Relaxed structures: Amm2 BaTiO3(010) on P42/mnm SnO2(100)

2 cells of BaTiO3(010) on 3 of SnO2(100), with [001] along [01-1]; the film is strained by +2.9% and −1.6% in the plane and −0.1% along its normal. The learned potential PET-MAD placed the film on the substrate, for up to three pairs of terminations. DFT then relaxed up to 6 Å on each side of the interface, with the rest of the substrate held and the rest of the film rigid, and the same atoms of each slab alone.

The strained slab of Amm2 BaTiO3(010) alone (14 Ba, 42 O and 14 Ti atoms), relaxed in r2SCAN+rVV10:
70
Lattice="3.2048 4.7519 0 -6.4097 4.7519 0 0 0 33.6" pbc="T T F"
O 2.955 4.848 7.15
O -0.25 7.224 7.15
Ba -1.081 2.458 8.2
Ba -4.286 4.835 8.199
O 0.442 4.708 8.309
O -2.763 7.084 8.309
Ti 2.204 3.884 8.381
Ti -1.001 6.26 8.381
O 1.247 2.319 9.651
O -1.958 4.696 9.651
O 2.881 4.77 9.807
O -0.324 7.147 9.807
Ti 0.51 1.423 11.106
O -1.091 2.4 11.109
Ti -2.695 3.799 11.106
O -4.296 4.776 11.109
Ba 0.496 4.869 11.166
Ba -2.709 7.244 11.166
O 1.286 2.417 12.495
O -1.919 4.793 12.495
O 2.886 4.78 12.598
O -0.319 7.156 12.598
Ba -1.076 2.502 13.971
Ti 2.172 3.755 13.971
O 0.479 4.818 13.972
Ba -4.281 4.878 13.971
Ti -1.033 6.131 13.971
O -2.726 7.193 13.972
O 1.272 2.417 15.412
O -1.933 4.793 15.412
O 2.872 4.792 15.362
O -0.333 7.168 15.362
Ti 0.569 1.379 16.803
O -1.123 2.442 16.803
Ti -2.635 3.755 16.803
O -4.328 4.817 16.803
Ba 0.526 4.878 16.802
Ba -2.678 7.254 16.802
O 1.27 2.416 18.194
O -1.935 4.792 18.194
O 2.874 4.793 18.244
O -0.331 7.169 18.244
Ba -1.076 2.502 19.634
Ti 2.172 3.755 19.634
O 0.479 4.818 19.635
Ba -4.281 4.878 19.634
Ti -1.033 6.131 19.634
O -2.726 7.193 19.635
O 2.872 4.792 21.025
O -0.333 7.168 21.025
O 1.272 2.417 21.075
O -1.933 4.793 21.075
Ba 0.496 4.886 22.433
Ba -2.709 7.262 22.433
Ti 0.512 1.436 22.493
O -1.093 2.421 22.491
Ti -2.693 3.812 22.493
O -4.298 4.796 22.491
O 2.882 4.795 23.804
O -0.323 7.171 23.804
O 1.25 2.343 23.937
O -1.955 4.719 23.937
Ti 2.204 3.908 25.226
Ti -1.001 6.284 25.226
O 0.437 4.72 25.312
O -2.768 7.096 25.312
Ba -1.077 2.482 25.401
Ba -4.282 4.858 25.401
O 2.951 4.869 26.461
O -0.254 7.245 26.461
